Relaxed structures: amorphous Ca65Zr21Ti9Pd5

A learned potential made each cell by melting and quenching, and DFT then relaxed it at 0 K.

A cell of the glass, with its volume free (65 Ca, 5 Pd, 9 Ti and 21 Zr atoms), relaxed in r2SCAN:
100
Lattice="15.1388 0 0 0 15.1388 0 0 0 15.1388" pbc="T T T"
Ca 8.854 10.923 0.063
Ca 12.59 1.316 0.329
Ca 13.243 7.513 0.598
Ca 8.358 14.485 0.578
Ca 8.762 7.347 1.164
Ca 11.823 13.106 1.238
Ca 3.14 9.828 1.6
Ca 4.004 14.766 1.719
Zr 9.769 2.395 1.985
Zr 7.493 4.287 2.132
Ca 1.333 6.661 2.246
Ca 0.325 14.586 2.216
Zr 6.233 10.863 2.333
Ca 2.292 3.003 2.376
Ca 5.137 6.981 2.477
Ca 11.231 9.562 2.596
Ca 14.623 10.806 2.6
Ca 13.636 3.787 2.692
Zr 7.012 1.326 3.032
Zr 10.327 5.187 3.32
Zr 6.708 13.555 3.307
Zr 8.984 11.663 3.534
Zr 12.616 0.042 3.726
Zr 7.595 8.897 3.825
Zr 9.629 14.99 3.795
Pd 4.785 9.495 4.307
Ca 3.463 12.196 4.297
Ca 13.297 6.981 4.454
Zr 11.477 12.495 4.525
Ca 5.117 3.658 4.601
Zr 11.325 2.392 4.723
Zr 8.501 3.2 4.777
Zr 7.797 6.086 4.75
Zr 10.123 7.93 5.189
Ca 1.64 9.109 5.189
Ti 6.777 11.375 5.317
Ca 3.396 0.635 5.472
Ca 14.862 1.7 5.574
Pd 13.175 4.307 5.633
Ti 6.691 0.047 5.654
Ca 14.611 13.14 5.696
Ca 1.122 5.043 5.768
Ca 4.538 7.018 6.048
Ti 8.706 13.317 6.141
Zr 10.561 5.092 6.302
Zr 11.429 14.73 6.44
Ti 9.065 0.967 6.54
Zr 9.633 10.657 6.492
Zr 7.546 8.636 6.657
Ca 13.266 9.843 6.798
Ti 5.386 13.27 6.942
Ti 6.857 2.219 7.271
Pd 11.731 12.221 7.468
Ca 4.427 10.206 7.581
Pd 9.268 3.262 7.926
Ca 12.466 2.66 8.016
Ca 7.383 5.489 7.98
Ca 13.537 6.057 8.035
Ti 7.323 11.665 8.013
Ca 3.766 3.775 8.117
Ca 2.211 13.032 8.147
Ti 7.366 14.603 8.325
Ca 10.371 7.842 8.525
Zr 4.778 0.57 8.61
Ti 9.627 12.858 8.781
Ca 1.528 7.995 8.887
Ca 13.277 13.994 9.273
Ca 1.063 1.278 9.351
Pd 9.174 10.301 9.397
Zr 5.253 12.978 9.57
Ca 10.018 0.931 9.75
Ca 6.982 8.557 10.072
Ca 7.087 2.942 10.324
Ca 11.832 10.761 10.251
Ca 10.324 4.755 10.52
Ca 0.924 4.734 10.81
Ca 0.314 11.052 10.841
Ca 4.341 6.355 10.961
Ca 3.923 10.426 11.428
Ca 7.744 11.608 11.539
Ca 3.876 2.599 11.72
Ca 13.343 7.209 11.698
Ca 2.932 14.079 11.69
Ca 6.705 14.957 11.81
Ca 13.09 2.469 11.863
Ca 9.83 8.345 12.536
Ca 10.597 13.654 12.53
Ca 14.197 14.12 12.817
Ca 7.345 5.294 13.314
Ca 9.357 2.058 13.445
Ca 1.484 8.195 13.481
Ca 12.978 10.611 13.865
Ca 1.52 1.354 14.219
Ca 5.812 8.693 14.178
Ca 15.036 4.594 14.417
Ca 5.365 12.517 14.45
Ca 3.665 5.19 14.603
Ca 1.504 12.121 14.573
Ca 11.062 4.864 14.745
Ca 5.819 2.109 14.967

A cell of the glass, with its volume free (65 Ca, 5 Pd, 9 Ti and 21 Zr atoms), relaxed in r2SCAN:
100
Lattice="15.1423 0 0 0 15.1423 0 0 0 15.1423" pbc="T T T"
Ca 0.541 1.022 0.135
Ca 6.662 3.798 0.093
Pd 7.076 6.601 0.182
Ca 8.639 8.95 0.173
Ca 12.22 11.221 0.221
Ca 10.26 5.022 0.521
Ti 2.645 7.365 0.832
Zr 5.226 8.773 0.803
Ca 3.119 13.501 0.789
Zr 0.331 11.716 1.007
Pd 13.784 13.968 0.971
Ti 2.531 10.131 1.079
Ca 9.259 1.653 1.251
Ca 2.153 4.132 1.278
Ti 6.735 11.228 1.764
Ca 12.227 8.026 2.197
Ca 5.157 5.851 2.543
Ca 11.394 14.266 2.543
Ca 13.042 2.466 2.661
Ca 4.181 1.611 2.755
Zr 0.293 9.298 2.844
Ca 8.469 6.856 2.999
Zr 4.603 11.667 3.01
Ca 9.638 10.68 3.102
Ca 7.225 14.355 3.155
Ca 0.02 6.139 3.326
Ca 0.58 14.466 3.321
Zr 3.164 8.465 3.449
Ti 1.878 11.213 3.676
Zr 6.147 9.134 3.912
Ca 13.423 11.743 3.908
Ca 7.427 3.219 4.122
Ca 11.325 5.208 4.956
Zr 6.965 11.606 5.047
Ca 0.776 2.569 5.193
Ca 2.964 5.375 5.317
Ca 10.306 1.594 5.462
Ca 3.864 14.079 5.467
Zr 4.074 10.729 5.577
Zr 1.546 8.728 5.799
Ca 10.202 13.02 5.757
Ca 13.034 8.885 6.03
Ca 9.351 8.782 6.212
Ca 13.427 15.009 6.242
Ti 4.252 7.972 6.326
Ca 6.886 6.04 6.687
Ca 0.825 12.079 6.669
Ca 4.73 2.656 6.798
Ca 14.645 5.869 7.151
Ti 6.257 9.338 7.206
Ca 7.116 14.778 7.216
Pd 5.905 12.035 7.469
Pd 4.284 5.421 8.047
Ti 2.435 7.147 8.145
Zr 3.32 9.9 8.246
Ca 1.469 0.523 8.365
Ca 12.981 2.894 8.379
Ca 12.685 12.141 8.425
Ca 8.451 3.125 8.552
Ca 8.807 11.442 8.554
Ca 10.702 6.025 8.728
Ca 10.417 0.073 9.229
Ti 5.006 7.765 9.217
Ca 2.095 4.028 9.308
Ca 0.134 9.091 9.252
Ca 4.027 13.108 9.261
Zr 7.788 8.147 9.56
Zr 6.012 10.409 9.872
Ca 11.563 9.147 10.041
Ca 5.206 1.403 10.277
Ca 0.641 12.255 10.452
Ca 5.763 5.009 10.623
Ca 13.796 0.074 10.781
Ca 14.439 6.335 11.063
Zr 2.86 7.016 11.067
Zr 3.357 10.112 11.148
Ca 7.375 13.648 11.203
Ca 11.607 3.86 11.905
Ca 11.451 12.612 11.938
Zr 5.71 8.256 12.07
Ca 8.719 10.177 12.128
Ca 0.152 2.961 12.21
Pd 0.877 8.78 12.154
Ca 8.515 1.947 12.404
Ca 2.502 14.699 12.353
Ca 8.487 6.183 12.549
Zr 14.026 10.418 12.595
Ca 3.594 3.172 13.231
Ca 11.972 7.825 13.451
Zr 1.709 11.357 13.509
Zr 1.64 6.118 13.59
Ti 3.059 8.652 13.663
Ca 5.324 11.444 13.679
Zr 14.542 13.183 13.651
Zr 4.654 6.357 14.026
Ca 12.132 0.644 14.194
Ca 5.882 0.202 14.505
Ca 8.886 13.082 14.896
Ca 13.95 5.022 15.048
Zr 0.164 8.653 15.022

A cell of the glass, with its volume free (65 Ca, 5 Pd, 9 Ti and 21 Zr atoms), relaxed in r2SCAN:
100
Lattice="15.1595 0 0 0 15.1595 0 0 0 15.1595" pbc="T T T"
Ca 14.031 14.276 0.013
Ca 14.194 10.568 0.058
Ca 2.63 12.629 0.131
Ca 1.6 1.828 0.179
Ca 10.962 8.209 0.171
Zr 7.016 1.153 0.347
Ca 2.327 8.722 0.593
Zr 4.694 2.786 0.92
Ca 7.568 7.44 0.929
Ca 10.533 12.017 1.021
Ti 4.805 14.972 1.47
Ti 4.629 5.902 1.631
Zr 7.199 4.099 1.821
Zr 7.556 10.805 1.902
Pd 2.619 4.355 2.077
Ti 5.121 12.119 2.183
Zr 9.086 1.793 2.525
Ca 10.917 4.928 2.553
Zr 5.115 9.058 2.634
Ca 15.002 4.02 2.802
Zr 7.419 13.958 2.839
Ca 12.448 0.879 2.895
Ti 6.252 1.592 3.1
Ca 1.213 14.44 3.084
Ca 13.923 8.119 3.269
Zr 3.107 1.975 3.405
Ca 13.291 12.159 3.411
Pd 10.19 14.245 3.436
Ca 2.27 10.925 3.616
Ca 9.982 8.718 3.652
Ti 5.04 4.186 3.753
Zr 6.13 6.556 3.923
Ca 2.596 6.613 4.079
Zr 4.569 14.329 4.131
Ti 9.321 11.897 4.208
Pd 7.26 9.123 4.325
Ti 6.555 11.628 4.48
Zr 7.952 3.901 4.659
Zr 8.497 0.789 5.079
Ti 5.184 2.344 5.529
Ca 14.84 1.501 5.686
Ca 11.041 2.791 5.934
Zr 2.758 3.538 6.026
Ca 11.514 13.993 6.023
Ca 11.669 6.458 6.173
Zr 3.06 0.569 6.256
Ca 14.955 5.278 6.271
Ca 4.816 8.633 6.293
Zr 8.119 13.207 6.299
Ca 11.909 10.255 6.357
Ca 0.552 9.108 6.466
Zr 8.38 10.365 6.486
Zr 5.397 4.954 6.559
Ca 8.127 6.896 6.615
Ca 4.168 12.203 6.616
Ca 0.467 13.005 6.645
Zr 6.053 0.003 6.755
Zr 7.439 2.781 7.345
Ti 4.728 2.341 8.102
Ca 9.232 0.458 8.69
Ca 1.267 2.403 8.744
Ca 2.533 6.218 8.721
Ca 13.068 3.558 8.958
Ca 13.411 14.869 9.124
Ca 9.67 4.682 9.224
Ca 13.809 7.335 9.24
Ca 6.494 12.837 9.22
Ca 10.224 8.425 9.26
Ca 10.091 12.047 9.289
Ca 2.618 10.302 9.388
Ca 13.85 11.079 9.384
Pd 6 0.559 9.542
Ca 6.612 9.349 9.53
Ca 3.166 14.551 9.65
Ca 6.114 5.633 9.656
Ca 7.281 2.55 11.155
Ca 3.571 3.303 11.338
Ca 11.253 1.765 11.668
Ca 0.129 4.76 11.709
Ca 0.12 1.037 12.048
Ca 0.697 12.496 12.087
Ca 8.021 14.394 12.14
Ca 11.791 5.768 12.173
Ca 4.254 7.899 12.203
Ca 0.608 8.597 12.21
Ca 12.108 9.528 12.207
Ca 4.68 11.848 12.218
Ca 8.329 7.158 12.334
Ca 11.92 13.21 12.369
Ca 8.439 10.777 13.102
Ca 4.504 0.332 13.223
Ca 5.913 4.864 13.768
Ca 9.382 3.771 14.376
Ca 2.408 5.333 14.463
Ca 13.084 2.917 14.754
Ca 14.174 6.558 15.029
Pd 4.892 7.573 14.973
Ca 10.176 0.091 15.105
Zr 5.463 10.272 15.067
Zr 6.766 13.095 15.146

A cell of the glass, with its volume free (65 Ca, 5 Pd, 9 Ti and 21 Zr atoms), relaxed in r2SCAN:
100
Lattice="15.1615 0 0 0 15.1615 0 0 0 15.1615" pbc="T T T"
Ca 12.782 6.634 0.038
Ca 12.442 2.847 0.296
Ca 0.738 9.577 0.285
Ca 12.327 14.144 0.278
Ca 7.066 13.443 0.373
Ca 0.707 1.484 0.709
Ca 6.876 2.223 0.85
Ca 3.501 7.726 1.454
Ca 7.065 9.229 1.56
Ca 9.878 11.795 1.931
Ca 6.354 5.636 2.32
Ca 1.658 13.154 2.338
Ca 9.662 0.372 2.632
Ca 10.898 8.213 2.642
Ca 13.455 11.257 2.556
Ca 3.275 3.753 2.727
Ca 10.448 4.112 3.094
Ca 14.795 7.618 3.172
Ca 14.511 3.976 3.308
Ca 4.591 0.328 3.412
Ca 5.167 11.696 3.353
Ca 13.54 0.173 3.811
Zr 5.085 8.312 4.311
Zr 2.397 9.789 4.35
Zr 2.523 6.608 4.585
Ca 7.179 2.929 4.756
Ca 8.494 6.781 4.922
Zr 1.643 1.185 5.002
Ca 8.466 10.373 5.042
Ca 7.291 13.987 5.448
Ca 15.028 12.266 5.489
Zr 2.956 13.017 5.476
Ca 11.147 12.811 5.674
Ti 1.254 4.046 5.831
Zr 5.221 5.804 5.776
Ca 12.863 9.448 5.876
Zr 4.013 2.944 6.026
Ca 12.422 5.472 6.05
Ca 10.621 1.616 6.185
Zr 14.228 2.112 6.54
Zr 0.26 7.015 6.65
Ti 3.497 8.173 6.646
Ti 4.1 10.751 6.552
Zr 3.775 0.04 6.845
Ti 0.563 14.796 7.289
Ti 1.449 9.886 7.351
Zr 2.789 5.428 7.588
Ca 6.593 8.721 7.573
Zr 1.845 2.163 7.933
Pd 5.622 4.112 7.896
Zr 13.035 14.48 7.886
Ca 7.029 1.487 8.038
Ca 8.402 4.96 8.024
Ca 10.597 8.104 8.059
Pd 12.005 11.158 8.249
Zr 14.983 4.437 8.31
Zr 2.341 12.555 8.316
Ti 14.497 11.929 8.473
Ca 5.633 12.932 8.682
Ca 9.172 11.749 8.756
Zr 14.066 9.201 9.067
Zr 3.765 9.748 9.126
Ca 11.638 3.476 9.241
Zr 13.597 6.462 9.327
Zr 1.458 7.641 9.251
Zr 14.371 1.492 9.351
Pd 2.561 15.055 9.525
Ca 9.988 0.161 9.761
Ca 5.054 6.231 9.909
Ca 4.409 2.322 9.99
Ti 1.237 10.45 10.068
Ti 12.39 12.935 10.062
Zr 0.032 13.941 10.149
Ca 8.107 7.868 10.806
Ca 11.411 9.895 11.012
Ca 1.853 4.888 11.079
Ti 14.348 11.333 11.309
Ca 7.714 3.735 11.499
Ca 3.168 12.827 11.618
Ca 11.082 6.225 11.774
Ca 6.499 15.009 11.949
Ca 1.536 1.306 12.021
Ca 6.458 10.841 12.015
Ca 12.886 0.45 12.138
Ca 13.884 4.02 12.138
Ca 14.677 8.049 12.188
Ca 3.104 8.468 12.427
Pd 12.646 12.758 12.609
Pd 1.324 10.713 12.812
Ca 9.774 12.758 12.814
Ca 9.59 1.284 13.749
Ca 4.314 3.68 13.795
Ca 6.098 6.934 13.788
Ca 0.286 13.161 13.915
Ca 9.419 8.94 14.137
Ca 12.642 10.483 14.342
Ca 3.867 15.111 14.787
Ca 9.193 5.163 14.922
Ca 3.936 11.231 14.89
Ca 1.081 5.363 14.987

A cell of the glass, with its volume free (65 Ca, 5 Pd, 9 Ti and 21 Zr atoms), relaxed in r2SCAN:
100
Lattice="15.1794 0 0 0 15.1794 0 0 0 15.1794" pbc="T T T"
Ca 1.275 1.837 0.184
Zr 7.243 4.636 0.271
Ca 14.96 9.398 0.37
Zr 8.531 9.477 0.4
Zr 5.611 10.876 0.354
Ti 3.511 8.702 0.931
Ca 1.137 5.755 1.038
Ca 12.588 5.965 1.056
Zr 8.998 6.847 1.542
Zr 6.154 7.923 1.66
Ca 6.859 1.2 1.803
Ca 10.068 3.571 2.043
Ca 3.758 3.544 2.127
Ca 2.213 11.688 2.203
Ca 13.549 13.139 2.235
Ca 8.036 12.352 2.4
Ca 11.454 9.291 2.575
Pd 3.893 6.538 2.746
Ca 13.968 2.513 2.914
Ca 10.557 0.045 3.174
Zr 5.162 10.322 3.222
Ca 1.662 15.124 3.354
Ca 6.577 5.087 3.69
Ca 1.746 8.243 3.684
Zr 8.036 9.159 3.659
Ca 5.276 13.574 4.401
Ca 13.999 6.032 4.652
Zr 5.351 7.979 4.779
Ca 14.596 10.814 4.797
Ca 9.94 6.273 5.014
Ca 10.466 11.784 5.122
Ca 4.331 1.86 5.152
Ca 8.219 2.379 5.404
Ca 3.068 5.567 5.588
Ca 13.782 14.463 5.552
Zr 6.389 10.538 5.858
Ca 11.908 2.919 6.044
Ca 3.083 10.592 6.012
Ca 0.739 2.676 6.236
Ca 12.076 8.893 6.519
Ti 8.692 9.251 6.611
Zr 7.238 6.858 6.921
Ca 2.503 14.375 7.149
Ca 10.411 15.086 7.123
Ca 5.581 3.999 7.729
Ca 0.494 7.869 7.654
Ca 6.343 0.155 7.781
Zr 5.057 8.439 7.926
Ca 8.234 12.257 8.018
Pd 8.762 1.891 8.234
Zr 8.97 4.658 8.18
Ca 12.221 5.674 8.273
Pd 10.216 10.102 8.406
Ca 0.297 11.622 8.388
Ca 12.086 12.277 8.639
Ti 9.425 7.458 8.707
Ca 14.316 0.289 8.889
Ca 4.753 11.742 9.05
Zr 7.51 9.474 9.449
Ca 15.015 4.106 9.589
Ca 3.105 2.032 9.698
Ca 3.14 6.094 9.652
Zr 6.809 6.323 9.827
Ca 11.195 2.407 9.987
Ca 12.13 8.68 10.152
Ca 7.29 2.665 10.498
Ca 8.936 14.619 10.532
Ca 2.181 9.578 10.806
Zr 10.026 5.739 10.93
Pd 4.905 4.157 10.96
Pd 6.995 12.014 11.036
Zr 5.312 8.85 11.107
Ca 2.013 13.365 11.305
Ca 9.925 11.172 11.391
Ca 5.429 14.637 11.411
Zr 8.292 7.888 11.906
Ca 12.313 14.279 11.964
Ca 0.055 1.317 12.113
Ca 14.679 7.103 12.107
Ca 14.118 11.024 12.176
Ti 5.078 6.299 12.336
Ti 7.548 5.056 12.5
Ti 4.996 11.456 12.644
Ca 2.163 4.403 12.726
Ca 12.797 4.055 12.99
Ti 7.306 10.292 13.03
Zr 2.592 7.639 13.532
Ca 5.111 2.606 13.601
Ca 9.173 2.124 13.686
Ca 11.268 8.464 13.79
Ti 5.05 8.824 13.856
Ca 7.765 13.436 13.939
Zr 9.648 5.614 14.065
Zr 2.79 10.661 14.104
Ti 7.172 7.171 14.334
Ca 0.261 13.491 14.526
Ca 11.124 12.097 14.949
Ca 12.518 0.884 15.128
Zr 4.443 5.982 15.078
Ca 4.084 14.066 15.174

A cell of the glass, with its volume free (65 Ca, 5 Pd, 9 Ti and 21 Zr atoms), relaxed in r2SCAN:
100
Lattice="15.1756 0 0 0 15.1756 0 0 0 15.1756" pbc="T T T"
Ca 0.305 9.753 0.209
Ca 13.35 0.435 0.798
Ca 11.678 9.431 1.048
Ca 10.831 2.943 1.428
Ca 9.928 12.586 1.497
Ca 4.595 3.134 1.596
Ca 1.568 5.984 1.932
Ca 6.242 12.056 1.865
Ca 2.287 12.405 1.981
Ca 7.823 0.77 2.143
Ca 1.428 0.725 2.17
Ca 8.039 5.015 2.208
Ca 7.925 8.747 2.182
Ca 3.663 9.157 2.595
Ca 13.728 12.537 2.949
Ca 13.929 3.539 3.337
Ca 11.448 6.476 3.282
Ca 5.218 6.035 3.596
Ca 14.696 8.939 3.743
Ca 4.565 15.052 3.786
Ca 11.287 0.096 4.234
Ca 2.371 3.47 4.611
Pd 8.364 7.284 4.579
Pd 7.404 10.125 4.602
Ca 10.491 9.865 4.74
Ca 8.143 12.993 4.929
Ca 9.691 3.598 5.016
Zr 2.309 6.857 5.19
Ca 6.079 2.895 5.291
Ca 5.047 11.59 5.411
Ca 1.747 13.098 5.429
Ca 14.909 0.828 5.639
Zr 14.362 6.239 5.598
Zr 5.397 8.283 5.779
Zr 2.274 9.788 5.759
Pd 15.063 3.67 6.219
Ti 7.338 6.094 6.494
Zr 10.343 6.685 6.496
Ti 4.437 5.657 6.717
Ca 14.049 11.167 6.74
Zr 12.471 4.191 6.965
Ti 12.7 8.164 7.082
Ca 8.479 0.76 7.167
Zr 7.964 9.249 7.17
Ti 0.357 8.191 7.4
Zr 1.578 5.361 7.536
Ca 4.878 14.611 7.49
Ca 10.686 12.431 7.574
Ti 3.114 8.009 7.668
Ca 3.029 2.285 7.83
Pd 3.306 12.271 7.799
Ca 12.215 0.797 8.085
Zr 9.919 4.188 8.218
Zr 4.972 10.105 8.398
Zr 5.905 7.392 8.565
Zr 1.682 10.38 8.684
Zr 14.968 2.851 8.797
Ca 6.665 3.797 8.85
Zr 14.259 5.944 8.877
Ti 8.813 6.965 8.902
Ca 1.091 14.153 8.87
Zr 10.61 9.295 9.058
Ca 7.363 12.637 9.062
Ti 11.462 6.506 9.162
Zr 13.632 8.814 9.597
Ti 1.23 7.647 9.92
Zr 12.557 3.74 10.087
Zr 7.716 9.472 10.148
Ca 3.354 5.084 10.203
Ca 13.456 12.294 10.202
Ca 9.622 1.203 10.689
Ca 3.9 12.697 10.828
Ca 5.77 0.981 11.02
Zr 9.897 4.783 11.049
Ca 4.26 8.734 11.292
Ca 2.014 1.554 11.381
Zr 0.075 4.804 11.404
Zr 9.767 7.627 11.433
Ca 10.118 12.022 11.443
Ti 12.535 6.208 11.52
Ca 13.604 0.593 11.686
Ca 6.862 6.108 11.789
Ca 0.788 10.382 11.948
Pd 14.744 7.499 11.964
Ca 12.328 9.286 12.666
Ca 7.096 13.304 13.176
Ca 12.111 3.391 13.333
Ca 4.143 3.79 13.329
Ca 2.016 6.909 13.505
Ca 1.149 13.778 13.746
Ca 8.162 9.771 13.766
Ca 7.788 2.917 13.913
Ca 10.224 0.005 14.078
Ca 12.942 12.479 14.191
Ca 4.08 10.834 14.269
Ca 9.879 6.305 14.439
Ca 0.656 3.058 14.577
Ca 4.422 0 14.814
Ca 13.697 6.368 14.85
Ca 5.463 6.981 15.068
